Relaxed structures from a DFT study of the reaction Al(CH3CH(CH2)CH3)3* → Al(CH3CH(CH2)CH3)2* + CH3CH(CH2)CH3* on Al-terminated θ-CuAl2(001) precovered with 1.6 CH3CH(CH2)CH3 per nm²

They can include metastable forms and reference structures, such as a clean host or a free molecule. Learned potentials proposed many of the starting structures, and made any amorphous part.

A slab (Al80C12Cu30H27), relaxed in rev-vdW-DF2 with the first 60 atoms held:
149
Lattice="13.5152 0 0 0 13.5152 0 0 0 25" pbc="T T F"
Al 2.275 0.068 6
Al 5.474 0.428 6
Al 13.447 2.275 6
Al 3.131 2.635 6
Al 7.681 2.771 6
Al 10.88 3.131 6
Al 5.338 4.978 6
Al 8.537 5.338 6
Al 13.087 5.474 6
Al 2.771 5.834 6
Al 10.744 7.681 6
Al 0.428 8.041 6
Al 4.978 8.177 6
Al 8.177 8.537 6
Al 2.635 10.384 6
Al 5.834 10.744 6
Al 10.384 10.88 6
Al 0.068 11.24 6
Al 8.041 13.087 6
Al 11.24 13.447 6
Cu 0 0 7.218
Cu 9.461 1.352 7.218
Cu 5.406 2.703 7.218
Cu 1.352 4.055 7.218
Cu 10.812 5.406 7.218
Cu 6.758 6.758 7.218
Cu 2.703 8.109 7.218
Cu 12.164 9.461 7.218
Cu 8.109 10.812 7.218
Cu 4.055 12.164 7.218
Al 3.987 0.924 8.435
Al 7.186 1.284 8.435
Al 11.736 1.419 8.435
Al 1.419 1.779 8.435
Al 9.393 3.627 8.435
Al 12.591 3.987 8.435
Al 3.627 4.122 8.435
Al 6.826 4.482 8.435
Al 1.284 6.33 8.435
Al 4.482 6.69 8.435
Al 9.033 6.826 8.435
Al 12.232 7.186 8.435
Al 6.69 9.033 8.435
Al 9.889 9.393 8.435
Al 0.924 9.529 8.435
Al 4.122 9.889 8.435
Al 12.096 11.736 8.435
Al 1.779 12.096 8.435
Al 6.33 12.232 8.435
Al 9.529 12.591 8.435
Cu 0 0 9.653
Cu 9.461 1.352 9.653
Cu 5.406 2.703 9.653
Cu 1.352 4.055 9.653
Cu 10.812 5.406 9.653
Cu 6.758 6.758 9.653
Cu 2.703 8.109 9.653
Cu 12.164 9.461 9.653
Cu 8.109 10.812 9.653
Cu 4.055 12.164 9.653
Al 2.261 0.076 10.836
Al 5.461 0.434 10.841
Al 3.111 2.598 10.772
Al 7.705 2.786 10.781
Al 5.343 4.974 10.837
Al 8.536 5.303 10.775
Al 13.11 5.534 10.764
Al 2.801 5.824 10.797
Al 10.72 7.686 10.8
Al 4.97 8.187 10.819
Al 8.183 8.53 10.819
Al 2.602 10.383 10.78
Al 5.821 10.729 10.811
Al 10.389 10.881 10.821
Al 0.083 11.219 10.797
Al 8.013 13.101 10.812
Al 11.231 13.411 10.783
Al 13.463 2.261 10.861
Al 10.874 3.13 10.858
Al 0.445 8.1 10.896
Cu 9.46 1.387 12.134
Cu 5.415 2.707 12.12
Cu 1.365 4.007 12.124
Cu 10.776 5.367 12.127
Cu 6.752 6.739 12.131
Cu 12.187 9.456 12.146
Cu 8.102 10.812 12.134
Cu 4.03 12.186 12.132
Cu 0.035 13.512 12.134
Cu 2.673 8.12 12.152
Al 3.763 1.026 13.01
Al 11.756 1.445 13.007
Al 12.596 3.967 13.024
Al 7.093 4.384 12.986
Al 12.262 7.128 13.026
Al 1.698 11.838 13.003
Al 7.187 1.27 13.086
Al 3.633 4.133 13.069
Al 1.238 6.293 13.053
Al 4.456 6.623 13.075
Al 9.036 6.842 13.065
Al 6.603 9.043 13.072
Al 9.879 9.332 13.083
Al 4.112 9.902 13.08
Al 12.072 11.743 13.079
Al 6.329 12.299 13.074
Al 9.583 12.59 13.072
Al 1.2 1.838 13.529
Al 9.646 3.551 13.581
Al 0.836 9.274 13.572
C 0.806 1.787 15.514
H 2.951 3.563 15.54
H 10.818 5.928 15.463
H 13.29 1.401 15.621
C 9.878 3.232 15.576
H 8.266 5.613 15.645
H 2.505 7.213 15.57
C 0.405 9.147 15.555
H 3.217 9.687 15.641
H 10.837 2.699 15.712
H 13.074 8.442 15.658
H 9.088 2.486 15.797
H 0.472 3.911 15.763
H 13.497 10.151 15.758
H 1.464 1.005 15.944
C 0.96 3.083 16.323
H 11.911 4.912 16.434
C 10.922 5.397 16.426
C 2.432 3.455 16.51
C 1.96 7.379 16.518
C 9.794 4.378 16.601
C 8.432 5.074 16.596
H 1.121 6.665 16.552
C 1.468 8.823 16.615
C 2.642 9.803 16.58
H 2.301 10.849 16.631
H 7.607 4.352 16.71
H 2.96 2.666 17.072
H 2.549 4.405 17.053
H 10.907 6.154 17.226
H 2.652 7.134 17.339
H 8.358 5.813 17.409
H 3.342 9.624 17.411
H 12.713 2.744 17.574
H 9.92 3.925 17.606
H 0.986 8.933 17.608
C 0.268 2.979 17.688
H 0.726 2.175 18.287
H 0.353 3.918 18.258
